Relaxed structures from a DFT study of these cases:
- an O vacancy with 2 N in place of 2 O beside it near the interface of amorphous HfO2 on amorphous In2O3
- an O vacancy near the interface of amorphous HfO2 on amorphous In2O3

They can include metastable forms and reference structures, such as a clean host or a free molecule. Learned potentials proposed many of the starting structures, and made any amorphous part.

A periodic cell (Hf40In52N2O155, charge +3, net moment 1 μB), relaxed in r2SCAN:
249
Lattice="11 0 0 0 11 0 0 0 26.2338" pbc="T T T"
O 10.827 9.463 0.093
O 5.79 9.476 0.266
O 10.926 4.5 0.422
Hf 5.418 5.469 0.397
O 9.506 7.196 0.418
Hf 7.717 8.149 0.368
O 1.029 0.754 0.537
In 9.753 0.212 0.554
O 7.698 0.78 0.598
O 3.773 6.498 0.623
In 1.73 5.649 0.704
O 2.676 3.653 0.967
In 0.72 2.775 1.251
O 2.707 9.533 1.307
In 5.725 0.338 1.354
O 3.743 1.234 1.555
In 4.403 8.317 1.562
O 9.847 1.93 1.822
O 6.403 7.312 1.792
O 8.598 9.408 1.767
In 7.915 2.924 2.024
In 10.606 8.446 2.028
O 5.497 4.614 2.156
O 1.454 7.345 2.226
In 2.115 0.173 2.511
O 6.095 2.01 2.558
In 4.128 3.039 2.696
O 1.05 5.149 2.847
O 8.194 4.819 2.925
O 1.37 2.064 3.19
O 5.534 10.132 3.178
O 0.189 10.262 3.163
In 7.385 9.157 3.413
In 6.446 5.95 3.507
O 4.225 7.488 3.521
In 10.069 5.384 3.57
O 9.955 7.478 3.773
In 10.25 1.417 3.85
In 2.393 6.503 3.986
O 8.233 2.082 4.054
O 3.446 4.502 4.189
In 6.335 0.994 4.518
O 10.429 3.477 4.533
O 2.686 10.602 4.493
O 4.356 2.023 4.609
O 7.133 7.559 4.595
In 1.523 3.662 4.656
In 4.207 9.085 4.918
O 7.879 10.507 4.894
In 0.83 9.723 5.188
O 6.401 5.003 5.432
O 2.208 8.115 5.426
In 8.317 3.582 5.558
O 1.279 5.6 5.647
O 10.652 0.551 5.682
O 9.268 5.472 5.7
In 8.965 7.506 5.691
In 4.769 3.734 5.824
In 3.204 0.933 6.097
O 5.116 10.718 6.112
O 6.674 2.4 6.173
O 1.794 2.594 6.411
O 10.339 8.925 6.491
In 8.952 10.593 6.646
O 4.61 7.904 6.656
In 10.771 4.967 7.121
In 2.632 6.767 7.136
In 6.017 6.325 7.154
O 7.595 7.886 7.207
O 4.174 5.191 7.295
O 9.632 3.112 7.378
O 1.875 10.887 7.43
In 0.326 1.583 7.536
O 4.196 2.342 7.454
In 5.999 1.323 7.78
In 5.78 9.306 7.83
O 7.406 10.75 8.065
O 1.587 5.072 8.224
O 10.111 0.083 8.367
O 10.117 6.535 8.36
In 2.972 3.622 8.572
O 7.263 5.119 8.596
In 0.243 9.171 8.55
O 1.717 7.714 8.759
O 4.74 10.89 8.918
In 8.231 7.116 9.09
O 5.908 7.613 9.062
O 1.54 2.139 9.334
In 2.695 0.304 9.437
In 8.665 3.414 9.353
O 6.631 2.37 9.489
In 0.66 6.044 9.843
O 9.496 8.817 9.766
O 10.456 4.262 9.909
In 8.74 10.771 10.051
In 5.982 4.449 10.17
O 1.203 10.13 10.217
O 3.995 4.029 10.318
O 9.355 1.726 10.645
In 5.687 0.81 10.709
O 6.818 10.042 10.844
In 0.44 2.856 11.115
O 7.745 7.185 11.143
In 5.715 8.003 11.101
O 3.705 0.916 11.215
N 3.573 7.607 11.227
O 7.76 4.141 11.285
O 1.574 4.858 11.517
In 1.888 8.733 11.546
O 0.338 7.27 11.556
O 5.636 5.87 11.718
In 9.443 8.079 11.873
In 3.561 5.49 12.01
O 9.086 10.076 12.329
O 6.678 1.312 12.459
In 8.407 2.531 12.462
O 1.343 1.898 12.839
In 3.401 2.172 12.804
O 10.283 3.568 12.844
In 7.462 5.631 12.824
In 0.109 5.493 13
O 5.713 8.817 13.098
In 7.09 10.376 13.107
O 4.42 3.869 13.251
O 9.283 6.496 13.259
O 1.232 9.62 13.276
O 3.445 6.622 13.892
In 10.417 10.541 13.87
O 9.467 1.442 14.016
O 7.368 3.541 14.193
O 3.982 0.967 14.389
O 1.379 4.323 14.414
Hf 0.303 2.592 14.585
O 6.215 6.048 14.589
In 2.497 10.473 14.649
Hf 4.974 7.835 14.718
O 0.556 6.551 14.822
Hf 5.49 4.104 14.975
O 9.404 9.112 15.02
O 7.142 0.178 15.097
O 0.726 0.438 15.254
Hf 2.398 5.811 15.528
Hf 8.145 2.098 15.618
O 9.786 3.42 15.706
N 4.044 9.546 15.7
O 6.675 8.384 15.761
O 3.609 4.048 15.901
Hf 5.122 0.473 16.065
O 9.006 6.051 16.08
Hf 10.381 7.698 16.146
O 6.043 2.416 16.184
O 1.469 7.924 16.206
O 4.009 6.94 16.409
O 9.301 0.697 16.59
O 1.108 2.406 16.561
Hf 8.232 9.963 16.624
O 5.976 5.016 16.828
Hf 7.173 6.755 16.771
Hf 3.075 8.522 17.254
O 10.523 9.601 17.349
Hf 0.342 0.563 17.412
O 3.787 1.129 17.366
Hf 9.436 4.548 17.356
O 1.786 5.156 17.368
O 8.664 8.093 17.396
O 6.322 10.489 17.439
O 8.142 2.977 17.545
Hf 2.656 3.26 17.528
O 1.934 10.249 17.842
O 10.79 6.867 18.078
Hf 6.419 3.759 18.211
O 7.838 5.349 18.477
O 4.489 3.227 18.601
O 6.446 7.584 18.558
O 10.741 4.227 18.779
O 4.169 9.276 18.84
O 1.676 1.638 18.931
O 8.33 10.122 18.884
O 10.232 1.381 19.018
O 2.678 7.139 19.143
Hf 10.004 8.598 19.099
Hf 3.196 0.264 19.165
Hf 6.29 9.56 19.232
Hf 1.079 5.87 19.281
O 2.24 4.019 19.585
O 5.175 0.196 19.829
Hf 0.348 2.829 20.062
O 8.802 7.407 20.094
O 5.994 4.561 20.181
Hf 7.011 6.499 20.232
Hf 8.921 0.545 20.342
Hf 4.061 3.601 20.529
O 10.488 10.08 20.452
O 7.232 1.901 20.568
O 0.312 7.617 20.585
Hf 3.521 8.218 20.555
O 5.403 7.736 20.828
O 2.396 10.028 20.753
O 3.541 1.678 20.938
O 0.299 5.036 21.146
O 7.083 10.199 21.108
O 8.458 5.156 21.233
O 9.671 2.435 21.254
Hf 5.725 0.826 21.627
Hf 7.436 3.574 21.793
O 3.234 4.797 21.928
Hf 9.798 6.588 21.858
Hf 0.767 9.298 21.928
O 1.176 2.587 21.974
O 5.388 2.846 22.225
O 7.693 7.519 22.158
O 2.501 7.888 22.231
O 9.102 0.19 22.355
O 9.923 8.553 22.749
O 4.266 10.89 22.713
Hf 2.593 1.144 22.755
O 0.777 0.267 22.85
Hf 1.264 4.519 22.939
O 6.332 5.026 22.896
Hf 7.97 9.546 22.902
Hf 10.252 1.736 23.102
O 0.434 6.42 23.348
O 8.194 2.868 23.483
O 6.761 0.296 23.551
Hf 4.412 4.472 23.585
Hf 6.633 6.825 23.709
O 6.098 8.819 23.701
O 3.031 2.8 23.822
O 10.796 3.564 23.959
O 8.998 6.231 23.991
O 4.612 6.487 24.037
O 1.069 8.996 24.034
Hf 2.588 7.283 24.159
O 2.504 5.223 24.431
Hf 4.976 10.257 24.551
O 2.909 0.395 24.809
Hf 10.397 7.801 24.786
O 9.432 1.108 24.901
O 8.459 8.906 24.863
Hf 7.441 1.716 25.035
O 3.507 8.894 25.033
In 9.39 4.568 25.234
O 5.413 1.121 25.53
O 4.972 3.918 25.478
O 6.894 6.471 25.672
O 1.227 7.285 25.741
In 3.553 2.214 25.84
Hf 1.796 9.961 25.753
O 7.839 3.489 26.161

A periodic cell (Hf40In52N2O155, charge +3, net moment 1 μB), relaxed in r2SCAN:
249
Lattice="11 0 0 0 11 0 0 0 26.2338" pbc="T T T"
O 10.859 9.468 0.027
Hf 7.691 8.124 0.231
Hf 5.49 5.499 0.319
O 9.495 7.168 0.344
O 5.809 9.477 0.258
O 1.056 0.783 0.533
O 10.916 4.544 0.495
In 9.754 0.178 0.619
In 1.782 5.63 0.605
O 3.808 6.463 0.602
O 7.692 0.85 0.72
O 2.67 3.644 0.986
In 0.722 2.783 1.236
O 2.685 9.574 1.185
In 5.721 0.352 1.382
In 4.342 8.315 1.441
O 3.769 1.253 1.578
O 6.421 7.238 1.663
O 8.616 9.379 1.674
O 9.868 1.943 1.834
In 10.634 8.411 1.928
In 7.915 2.891 2.026
O 5.54 4.625 2.095
O 1.483 7.33 2.145
In 2.111 0.172 2.441
O 6.092 2.036 2.618
In 4.162 3.077 2.677
O 1.085 5.165 2.851
O 8.21 4.766 3.003
O 0.18 10.249 3.086
O 1.376 2.069 3.194
O 5.583 10.182 3.215
In 7.434 9.197 3.339
In 6.455 5.963 3.442
O 4.24 7.557 3.445
In 10.1 5.413 3.531
O 9.987 7.512 3.73
In 10.296 1.476 3.854
In 2.43 6.534 3.924
O 8.262 2.054 4.08
O 3.492 4.545 4.165
In 6.343 1 4.543
O 7.138 7.59 4.507
O 2.682 10.618 4.457
O 4.352 2.049 4.622
O 10.458 3.527 4.558
In 1.565 3.698 4.612
In 4.238 9.123 4.875
O 7.873 10.472 4.913
In 0.811 9.7 5.075
O 6.408 5.042 5.404
O 2.232 8.14 5.383
In 8.304 3.645 5.477
O 1.32 5.641 5.616
In 8.944 7.561 5.635
O 10.695 0.556 5.655
O 9.263 5.533 5.663
In 4.787 3.754 5.808
In 3.196 0.953 6.069
O 5.109 10.742 6.137
O 6.691 2.436 6.193
O 1.816 2.646 6.39
O 10.348 8.954 6.455
In 8.971 10.643 6.621
O 4.62 7.946 6.655
In 10.785 5.021 7.033
In 6.025 6.357 7.119
In 2.639 6.809 7.094
O 7.575 7.91 7.177
O 4.185 5.23 7.255
O 9.652 3.171 7.353
In 0.337 1.643 7.494
O 4.194 2.364 7.462
O 1.887 10.948 7.455
In 6.002 1.386 7.823
In 5.774 9.348 7.838
O 7.415 10.797 8.077
O 1.583 5.121 8.182
O 10.114 0.153 8.339
O 10.124 6.567 8.316
In 2.978 3.683 8.524
In 0.278 9.245 8.482
O 7.286 5.173 8.593
O 1.749 7.768 8.757
O 4.751 10.944 8.967
In 8.253 7.167 9.069
O 5.954 7.665 9.111
O 1.53 2.226 9.32
In 8.681 3.495 9.287
In 2.693 0.405 9.425
O 6.628 2.417 9.557
O 9.497 8.877 9.685
In 0.661 6.082 9.786
O 10.439 4.356 9.925
In 8.698 10.851 9.98
O 4.034 4.212 10.217
In 6.034 4.513 10.19
O 1.207 10.186 10.176
O 9.336 1.833 10.607
In 5.633 0.834 10.788
O 6.762 10.038 10.903
In 0.367 2.917 11.077
O 7.869 7.231 11.208
In 5.758 8.026 11.153
O 3.636 0.984 11.256
O 7.835 4.286 11.285
O 1.622 4.881 11.511
O 0.363 7.287 11.498
N 3.606 7.618 11.49
In 1.904 8.778 11.451
O 5.716 5.899 11.795
In 9.55 8.254 11.797
In 3.636 5.412 12.005
O 9.12 10.271 12.097
In 8.336 2.627 12.405
O 6.709 1.305 12.478
O 1.066 1.793 12.76
In 7.649 5.78 12.832
In 3.146 2.12 12.909
O 10.226 3.759 12.873
In 0.24 5.58 13.01
O 4.43 3.678 13.134
O 1.064 9.63 13.149
In 7.179 10.376 13.149
O 5.744 8.803 13.183
O 9.479 6.869 13.487
In 10.423 10.856 13.594
O 9.315 1.599 13.984
O 7.275 3.651 14.177
O 3.986 6.052 14.193
O 1.542 4.142 14.306
O 3.697 0.971 14.528
Hf 0.207 2.706 14.565
O 6.555 6.188 14.635
O 9.078 9.398 14.635
In 2.242 10.354 14.733
Hf 5.377 4.302 14.824
O 0.811 6.534 14.793
Hf 4.976 7.865 14.774
O 6.999 0.314 15.108
O 0.583 0.613 15.19
Hf 10.385 7.903 15.346
N 4.105 9.695 15.464
Hf 8.005 2.198 15.576
Hf 2.462 5.572 15.564
O 9.694 3.59 15.666
O 6.575 8.452 15.825
O 1.139 8.853 15.761
O 3.613 3.885 15.951
Hf 4.975 0.639 16.134
O 5.936 2.583 16.169
O 9.225 6.405 16.328
O 3.432 7.345 16.348
Hf 8.102 10.033 16.525
O 9.19 0.784 16.564
O 0.924 2.536 16.613
Hf 7.246 6.757 16.646
O 5.762 5.301 16.774
O 9.957 9.165 16.978
Hf 0.157 0.823 17.386
Hf 9.422 4.592 17.36
O 1.82 5.11 17.424
O 6.227 10.636 17.436
O 3.653 1.056 17.547
O 8.047 3.117 17.499
Hf 2.131 8.445 17.46
Hf 2.599 3.148 17.657
O 7.819 8.277 17.924
O 1.461 10.36 17.916
Hf 6.272 3.906 18.062
O 0.577 7.397 18.146
O 7.714 5.5 18.342
O 4.444 3.301 18.579
O 10.67 4.381 18.817
O 8.464 10.372 18.787
O 1.545 1.666 18.927
Hf 9.887 8.572 18.938
O 10.117 1.522 19.041
Hf 6.552 9.64 19.14
O 3.176 9.016 19.161
Hf 2.937 0.117 19.371
Hf 1.216 5.787 19.442
O 5.818 7.798 19.414
O 3.13 6.287 19.608
O 2.168 3.871 19.661
O 4.958 10.682 19.92
O 9.055 7.122 19.984
O 6.108 4.439 20.115
Hf 0.275 2.869 20.162
Hf 7.123 6.367 20.296
O 10.449 9.884 20.329
Hf 8.948 0.563 20.43
O 7.201 1.76 20.596
Hf 4.102 3.605 20.556
Hf 4.017 7.675 20.554
O 0.493 7.417 20.664
O 3.662 1.646 20.811
O 7.196 10.182 21.055
O 0.297 4.866 21.211
O 1.927 10.694 21.196
O 9.604 2.426 21.346
O 8.429 5.077 21.334
Hf 5.636 0.722 21.563
O 5.451 6.636 21.567
Hf 0.84 9.069 21.791
Hf 7.448 3.436 21.858
Hf 9.901 6.475 21.89
O 1.109 2.42 22.011
O 3.209 4.675 22.006
O 7.791 7.529 22.042
O 2.77 8.028 22.097
O 5.377 2.791 22.18
O 9.295 0.086 22.393
O 10.001 8.471 22.685
O 4.25 10.854 22.727
Hf 2.486 1.006 22.818
Hf 8.042 9.513 22.899
Hf 1.333 4.389 23.049
O 6.455 4.741 23.215
O 0.651 6.399 23.235
Hf 10.243 1.717 23.289
Hf 6.478 6.762 23.434
O 6.771 0.282 23.498
O 8.242 2.755 23.529
Hf 4.445 4.347 23.637
O 6.154 8.791 23.662
O 0.816 0.497 23.788
O 2.998 2.767 23.825
O 1.141 8.954 23.878
O 9.21 6.225 23.95
O 10.796 3.572 24.061
O 4.569 6.376 24.072
Hf 2.611 7.252 24.061
O 2.495 5.169 24.541
Hf 5.016 10.26 24.546
Hf 10.452 7.817 24.737
O 8.567 8.979 24.824
O 3.131 0.376 24.876
O 9.354 1.066 25.014
O 3.51 8.865 24.963
Hf 7.423 1.729 25.092
In 9.388 4.646 25.312
O 4.961 3.856 25.543
O 6.889 6.519 25.467
O 5.471 1.106 25.556
Hf 1.772 10.044 25.566
O 1.246 7.285 25.664
In 3.553 2.204 25.866
O 7.831 3.538 26.177

A periodic cell (Hf40In52N2O155, charge +4), relaxed in r2SCAN:
249
Lattice="11 0 0 0 11 0 0 0 26.2338" pbc="T T T"
O 10.894 9.514 0.088
Hf 5.46 5.559 0.312
Hf 7.688 8.201 0.294
O 5.796 9.536 0.267
O 3.773 6.551 0.445
O 9.475 7.245 0.416
O 1.021 0.857 0.508
O 10.872 4.577 0.506
In 9.747 0.229 0.595
O 7.671 0.884 0.661
O 2.659 3.749 0.909
In 1.677 5.748 0.874
O 2.811 9.752 1.161
In 5.653 0.407 1.348
In 0.726 2.862 1.302
O 3.71 1.362 1.511
In 4.298 8.331 1.467
O 6.376 7.264 1.658
O 8.611 9.444 1.712
O 9.863 1.976 1.829
In 7.9 2.889 1.999
In 10.675 8.43 1.99
O 5.45 4.681 2.068
O 1.516 7.446 2.213
In 2.11 0.224 2.469
O 6.046 2.083 2.572
In 4.106 3.118 2.665
O 1.014 4.932 2.91
O 8.12 4.718 3.122
O 0.164 10.296 3.125
O 1.349 2.051 3.233
O 5.533 10.208 3.184
In 7.391 9.23 3.34
In 6.327 6.011 3.449
In 10.063 5.37 3.528
O 4.216 7.499 3.45
O 9.943 7.469 3.737
In 10.257 1.434 3.853
In 2.289 6.545 3.924
O 8.221 1.984 4.008
O 3.441 4.554 4.186
In 6.291 1.001 4.477
O 7.077 7.618 4.501
O 2.664 10.59 4.455
O 4.292 2.037 4.58
In 1.508 3.676 4.645
O 10.377 3.472 4.654
In 4.188 9.085 4.853
O 7.812 10.469 4.928
In 0.789 9.698 5.106
In 8.223 3.66 5.335
O 6.303 5.078 5.382
O 2.174 8.126 5.431
In 8.887 7.537 5.607
O 10.659 0.532 5.68
O 9.193 5.512 5.689
O 1.274 5.625 5.666
In 4.729 3.754 5.784
In 3.17 0.935 6.047
O 6.649 2.466 6.097
O 5.083 10.728 6.097
O 1.776 2.654 6.462
O 10.297 8.911 6.46
O 4.551 7.92 6.624
In 8.931 10.613 6.615
In 10.713 4.957 7.027
In 5.948 6.366 7.071
In 2.569 6.774 7.137
O 7.518 7.894 7.166
O 4.13 5.195 7.346
O 4.194 2.342 7.387
O 1.876 10.931 7.434
In 0.28 1.577 7.52
O 9.655 3.108 7.45
In 6.001 1.347 7.696
In 5.738 9.358 7.757
O 7.389 10.772 8.051
O 1.493 5.073 8.247
O 10.071 6.531 8.323
O 10.078 0.05 8.357
In 2.846 3.563 8.406
O 7.205 5.173 8.52
In 0.165 9.125 8.486
O 1.689 7.717 8.866
O 4.735 10.962 8.9
In 8.179 7.121 9.02
O 5.795 7.75 9.075
In 8.623 3.406 9.321
In 2.677 0.321 9.409
O 1.471 2.131 9.36
O 6.643 2.388 9.407
In 0.522 6.023 9.831
O 9.43 8.776 9.787
In 5.873 4.454 9.95
In 8.731 10.772 10.025
O 10.297 4.319 10.094
O 1.092 10.197 10.132
O 3.995 3.625 10.185
In 5.67 0.869 10.665
O 9.3 1.737 10.67
O 6.825 10.105 10.867
In 0.346 2.811 11.112
O 7.611 7.085 11.079
In 5.765 8.144 11.088
O 3.701 0.604 11.287
O 7.508 4.124 11.283
O 5.178 5.957 11.381
O 1.511 4.887 11.513
In 1.575 8.785 11.454
O 0.212 7.231 11.579
In 3.499 4.856 11.833
In 9.278 8.021 11.897
N 3.61 8.157 11.991
O 9.117 10.042 12.34
O 6.618 1.353 12.458
In 8.356 2.583 12.479
In 7.258 5.628 12.711
O 1.286 1.833 12.805
In 3.352 1.817 12.887
O 10.256 3.545 12.867
In 10.977 5.485 13.097
In 7.159 10.472 13.13
O 9.084 6.433 13.232
O 3.529 7.824 13.172
O 6.033 8.735 13.162
O 4.344 3.6 13.255
O 1.254 9.597 13.313
In 10.441 10.518 13.896
O 9.455 1.407 14.015
O 7.323 3.502 14.235
O 5.773 5.929 14.182
O 1.43 4.255 14.383
O 3.962 0.762 14.513
Hf 0.349 2.559 14.585
O 0.536 6.631 14.724
Hf 5.193 7.88 14.813
In 2.494 10.217 14.851
Hf 5.419 4.047 14.997
O 9.455 9.106 15.1
O 7.164 0.166 15.17
O 0.783 0.33 15.306
Hf 8.178 2.101 15.627
O 9.834 3.423 15.659
Hf 2.167 5.706 15.689
O 6.783 8.236 15.855
N 4.145 9.447 15.885
O 3.601 4 15.967
O 3.885 6.808 16.031
O 9.073 6.071 16.122
Hf 5.131 0.452 16.188
Hf 10.497 7.669 16.173
O 6.064 2.4 16.269
O 9.368 0.697 16.612
O 1.108 2.327 16.558
O 1.55 7.73 16.568
O 6.145 5.075 16.705
Hf 8.322 9.982 16.688
Hf 7.368 6.758 17.052
Hf 9.592 4.532 17.334
O 1.528 4.93 17.324
O 10.641 9.581 17.398
Hf 0.396 0.507 17.455
O 3.784 1.133 17.461
O 8.235 2.994 17.521
O 8.767 8.131 17.501
Hf 3.158 8.336 17.47
O 6.33 10.376 17.473
Hf 2.702 3.064 17.57
O 2.102 10.069 17.962
O 10.752 6.734 18.114
Hf 6.51 3.785 18.152
O 4.572 3.342 18.544
O 7.968 5.325 18.505
O 6.479 7.55 18.776
O 1.692 1.517 18.915
O 10.687 4.151 18.903
O 8.359 10.123 18.913
O 10.254 1.315 19.029
O 2.846 6.731 19.029
Hf 10.118 8.577 19.159
Hf 1.052 5.763 19.31
Hf 6.32 9.57 19.308
Hf 3.176 0.124 19.375
O 4.131 8.951 19.355
O 2.254 3.893 19.544
O 5.185 0.172 19.785
Hf 0.374 2.727 20.077
O 6.166 4.497 20.14
O 8.98 7.344 20.151
Hf 8.941 0.534 20.382
Hf 7.226 6.386 20.37
Hf 4.161 3.638 20.463
O 0.522 7.644 20.541
O 10.501 10.052 20.504
O 7.271 1.863 20.563
Hf 3.728 7.372 20.737
O 3.655 1.743 20.888
O 7.085 10.187 21.137
O 2.158 10.627 21.075
O 0.389 5.017 21.167
O 9.682 2.416 21.278
O 8.604 5.123 21.337
O 5.573 7.192 21.277
Hf 5.726 0.863 21.625
O 3.506 5.197 21.609
Hf 7.529 3.531 21.809
O 1.17 2.534 21.956
Hf 9.945 6.594 21.954
Hf 0.849 9.322 21.964
O 5.45 2.897 22.181
O 7.855 7.561 22.2
O 2.665 8.11 22.185
O 9.135 0.207 22.385
Hf 2.555 1.081 22.671
O 4.307 10.927 22.704
O 10.018 8.586 22.77
O 6.44 5.016 22.907
Hf 1.312 4.452 22.964
Hf 8.049 9.582 22.952
O 0.735 0.313 23.188
Hf 10.253 1.747 23.19
O 0.666 6.487 23.218
O 6.782 0.403 23.539
O 8.254 2.904 23.529
Hf 4.464 4.514 23.484
Hf 6.481 6.926 23.517
O 3.061 2.925 23.572
O 6.158 8.934 23.699
O 4.551 6.566 23.879
O 10.852 3.609 23.998
O 9.27 6.27 24.014
O 1.137 8.986 24.044
Hf 2.566 7.306 24.169
O 2.597 5.225 24.302
Hf 4.99 10.343 24.55
O 2.967 0.562 24.754
Hf 10.439 7.869 24.825
O 8.551 9.047 24.887
O 9.401 1.146 24.963
O 3.507 8.992 24.982
Hf 7.43 1.786 25.065
In 9.409 4.628 25.281
O 5.008 3.998 25.366
O 5.413 1.206 25.532
O 6.871 6.585 25.473
O 1.192 7.192 25.709
Hf 1.809 10.142 25.668
In 3.555 2.36 25.765
O 7.814 3.589 26.176

A periodic cell (Hf40In52N2O155, charge +4), relaxed in r2SCAN:
249
Lattice="11 0 0 0 11 0 0 0 26.2338" pbc="T T T"
O 10.834 9.498 0.113
O 0.086 4.502 0.198
Hf 5.237 5.477 0.255
O 5.789 9.514 0.277
O 9.502 7.221 0.417
Hf 7.75 8.223 0.429
In 9.772 0.274 0.558
O 1.066 0.808 0.555
O 7.695 0.847 0.619
O 3.679 6.599 0.67
O 2.808 3.719 0.978
In 1.62 5.778 0.981
O 2.744 9.602 1.291
In 5.729 0.397 1.379
In 0.775 2.889 1.364
O 3.759 1.261 1.582
In 4.406 8.368 1.603
O 9.908 1.972 1.815
O 8.671 9.524 1.765
In 7.975 2.928 2.013
O 6.522 7.593 2.01
O 5.508 4.796 2.079
In 10.652 8.528 2.129
O 6.091 2.146 2.518
O 1.237 7.247 2.514
In 2.16 0.168 2.555
In 4.162 3.167 2.653
O 0.891 4.622 2.697
O 8.309 4.756 3.062
O 5.654 10.245 3.234
O 1.381 1.961 3.311
O 0.261 10.255 3.321
In 6.621 5.979 3.439
In 7.453 9.092 3.432
O 9.55 7.503 3.648
O 4.114 7.686 3.577
In 10.219 5.45 3.666
In 10.28 1.373 3.852
O 8.252 1.962 3.982
In 2.367 6.668 4.184
O 3.383 4.658 4.253
In 6.381 1.02 4.469
O 4.347 2.154 4.544
O 2.8 10.562 4.529
In 1.481 3.676 4.601
O 10.355 3.42 4.651
O 6.945 7.581 4.787
In 4.424 9.207 4.958
O 7.912 10.41 4.958
O 0.807 5.669 5.25
O 6.456 4.987 5.317
In 8.365 3.602 5.443
In 1.003 9.827 5.412
O 10.668 0.601 5.742
In 8.95 7.609 5.651
In 4.789 3.844 5.767
O 9.127 5.57 5.92
O 2.273 8.076 5.861
In 3.251 1.074 6.01
O 6.734 2.453 6.102
O 5.201 10.906 6.085
O 1.792 2.795 6.498
O 10.381 8.948 6.484
O 4.824 8.08 6.72
In 8.983 10.659 6.656
In 6.271 6.421 6.912
In 10.794 5.103 7.091
O 1.913 0.005 7.27
O 4.423 5.305 7.311
O 7.758 7.996 7.325
O 4.229 2.457 7.378
O 9.675 3.16 7.387
In 0.293 1.65 7.524
In 3.121 6.972 7.507
In 6.003 1.379 7.667
O 1.687 5.336 8.03
In 5.941 9.359 7.991
O 7.449 10.857 8.11
O 10.139 0.054 8.426
In 2.884 3.652 8.43
O 7.39 5.179 8.539
O 10.407 6.825 8.505
In 10.933 8.998 8.563
O 4.713 10.957 8.812
O 5.945 7.564 9.059
In 8.259 7.086 9.172
In 2.645 0.225 9.298
O 1.54 2.103 9.329
In 8.695 3.434 9.283
O 6.612 2.417 9.409
O 2.738 7.037 9.654
O 10.561 4.254 9.762
O 1.436 9.631 9.825
In 0.798 5.942 9.942
O 9.347 8.862 9.911
In 5.959 4.483 9.982
In 8.628 10.825 10.075
O 3.967 3.994 10.179
In 5.595 0.881 10.59
O 9.358 1.754 10.622
O 6.651 10.065 10.775
N 3.396 7.38 10.944
In 0.442 2.851 11.107
In 5.603 7.886 11.056
O 3.609 0.707 11.164
O 7.772 4.179 11.164
O 7.693 7.155 11.194
O 1.544 4.775 11.592
O 0.264 7.222 11.585
In 1.869 8.642 11.611
O 5.58 5.75 11.672
In 3.553 5.281 11.97
In 9.365 8.093 11.98
O 6.589 1.377 12.355
In 8.344 2.571 12.368
O 8.854 10.085 12.35
O 1.309 1.808 12.837
In 3.371 1.825 12.84
O 10.264 3.581 12.796
In 7.44 5.607 12.766
O 5.668 8.663 13.016
In 0.045 5.513 13.11
O 0.981 9.701 13.094
In 6.803 10.424 13.052
O 4.328 3.574 13.248
O 9.207 6.512 13.353
In 10.213 10.619 13.819
O 9.358 1.497 13.93
O 3.566 6.389 13.895
O 4.534 0.268 14.069
O 7.307 3.602 14.102
O 1.397 4.22 14.384
O 6.199 6.068 14.532
Hf 0.264 2.591 14.55
Hf 4.988 7.789 14.693
In 2.059 10.079 14.816
Hf 5.418 4.131 14.885
O 0.565 6.547 14.878
N 4.109 10.04 14.904
O 9.386 9.125 15.026
O 7.153 0.138 15.083
O 0.593 0.487 15.236
Hf 2.354 5.702 15.412
Hf 8.043 2.089 15.501
O 9.702 3.38 15.64
O 6.582 8.35 15.819
O 3.586 4.034 15.907
O 5.914 2.405 15.984
O 1.316 8.621 16.001
Hf 5.165 0.474 16.129
Hf 10.444 7.764 16.075
O 9.118 6.002 16.215
O 3.639 7.442 16.282
O 9.215 0.78 16.554
O 1.03 2.485 16.565
Hf 8.254 9.992 16.655
O 5.908 5.08 16.784
Hf 7.246 6.745 16.804
O 3.686 1.07 17.299
Hf 9.366 4.394 17.332
Hf 0.23 0.66 17.435
O 1.874 5.307 17.383
O 8.752 8.068 17.391
O 10.346 9.79 17.392
O 6.276 10.478 17.441
O 7.952 2.937 17.453
Hf 2.587 3.317 17.549
Hf 2.447 8.301 17.661
O 1.749 10.258 17.991
O 0.392 7.399 18.06
Hf 6.327 3.832 18.197
O 7.813 5.303 18.473
O 6.494 7.552 18.548
O 4.433 3.193 18.578
O 10.721 4.388 18.749
O 3.968 9.24 18.741
O 1.617 1.705 18.931
O 8.254 10.106 18.902
O 10.128 1.497 18.991
Hf 10.024 8.676 19.125
Hf 3.125 0.272 19.156
Hf 6.234 9.507 19.254
Hf 1.085 5.894 19.407
O 2.743 7.074 19.404
O 2.203 4.069 19.58
O 5.067 0.062 19.881
O 8.876 7.342 20.035
Hf 0.281 2.899 20.082
O 5.932 4.609 20.148
Hf 8.845 0.57 20.349
Hf 7.043 6.511 20.265
O 7.158 1.91 20.534
Hf 4.04 3.604 20.533
O 10.46 10.128 20.463
O 0.307 7.62 20.663
Hf 3.569 8.348 20.693
O 5.486 7.945 20.751
O 2.352 10.065 20.805
O 3.529 1.677 20.922
O 7.068 10.228 21.097
O 9.608 2.455 21.247
O 0.279 5.022 21.161
O 8.448 5.154 21.231
Hf 5.688 0.812 21.64
Hf 7.402 3.578 21.784
O 1.149 2.578 21.925
O 3.223 4.807 21.894
Hf 9.775 6.594 21.91
Hf 0.742 9.3 22.001
O 7.688 7.519 22.136
O 5.358 2.869 22.209
O 9.053 0.203 22.338
O 2.548 7.898 22.32
O 4.235 10.865 22.704
Hf 2.562 1.137 22.752
O 6.299 5.11 22.819
O 9.9 8.568 22.771
O 0.737 0.273 22.883
Hf 7.937 9.557 22.912
Hf 1.254 4.501 22.98
Hf 10.2 1.73 23.109
O 0.372 6.394 23.389
O 6.721 0.284 23.536
O 8.117 2.852 23.457
Hf 4.401 4.472 23.558
O 6.082 8.777 23.694
O 2.965 2.816 23.795
Hf 6.712 6.815 23.8
O 10.717 3.569 23.875
O 8.908 6.24 24.015
O 1.062 8.991 24.067
O 4.692 6.41 24.273
Hf 2.587 7.284 24.279
O 2.542 5.234 24.366
Hf 4.974 10.251 24.572
O 2.907 0.413 24.784
Hf 10.392 7.828 24.846
O 9.384 1.1 24.88
O 8.427 8.908 24.863
Hf 7.397 1.754 25.058
O 3.508 8.916 25.054
In 9.426 4.596 25.255
O 5.006 3.832 25.397
O 5.398 1.113 25.525
O 6.83 6.527 25.831
O 1.212 7.295 25.8
Hf 1.792 10.017 25.796
In 3.516 2.205 25.855
O 7.888 3.5 26.146
